Relaxed structures: Fm-3m Au(100) on P4/nmm ThOS(001)

2 cells of Au(100) on 1 of ThOS(001), with [010] along [100]; the film is strained by −3.5% and −3.5% in the plane and +5.3% along its normal. The learned potential PET-MAD placed the film on the substrate, for up to three pairs of terminations. DFT then relaxed up to 6 Å on each side of the interface, with the rest of the substrate held and the rest of the film rigid, and the same atoms of each slab alone.

The interface (Au12O8S8Th8), relaxed in r2SCAN+rVV10:
36
Lattice="3.9669 0 0 0 3.9669 0 0 0 51.84" pbc="T T F"
S 1.977 0.003 6.721
Th 3.966 1.981 7.851
O 0.002 0 9.181
O 1.986 1.984 9.182
Th 1.984 0.002 10.522
S 0 1.983 11.609
S 1.983 0 13.485
Th 0 1.983 14.572
O 0 0 15.923
O 1.983 1.983 15.923
Th 1.983 0 17.274
S 0 1.983 18.362
S 1.983 0 20.238
Th 0 1.983 21.325
O 0 0 22.676
O 1.983 1.983 22.676
Th 1.983 0 24.027
S 0 1.983 25.115
S 1.983 0 26.991
Th 0 1.984 28.065
O 0 0.001 29.42
O 1.983 1.985 29.42
Th 1.983 0.002 30.763
S 0 1.986 31.811
Au 1.975 0.007 34.2
Au 3.958 1.991 34.263
Au 3.958 0.009 36.431
Au 1.975 1.993 36.431
Au 3.958 1.995 38.598
Au 1.975 0.012 38.661
Au 3.958 0.012 40.818
Au 1.975 1.996 40.818
Au 1.97 0.006 42.997
Au 3.953 1.989 42.997
Au 3.954 0.006 45.178
Au 1.971 1.99 45.178

The strained slab of Fm-3m Au(100) alone (Au12), relaxed in r2SCAN+rVV10:
12
Lattice="3.9669 0 0 0 3.9669 0 0 0 24" pbc="T T F"
Au 1.971 0.011 6.552
Au 3.955 1.994 6.552
Au 3.954 0.012 8.704
Au 1.97 1.995 8.702
Au 1.971 0.011 10.903
Au 3.954 1.995 10.902
Au 3.954 0.013 13.078
Au 1.971 1.996 13.078
Au 1.966 0.006 15.258
Au 3.949 1.99 15.258
Au 3.95 0.006 17.438
Au 1.967 1.99 17.438
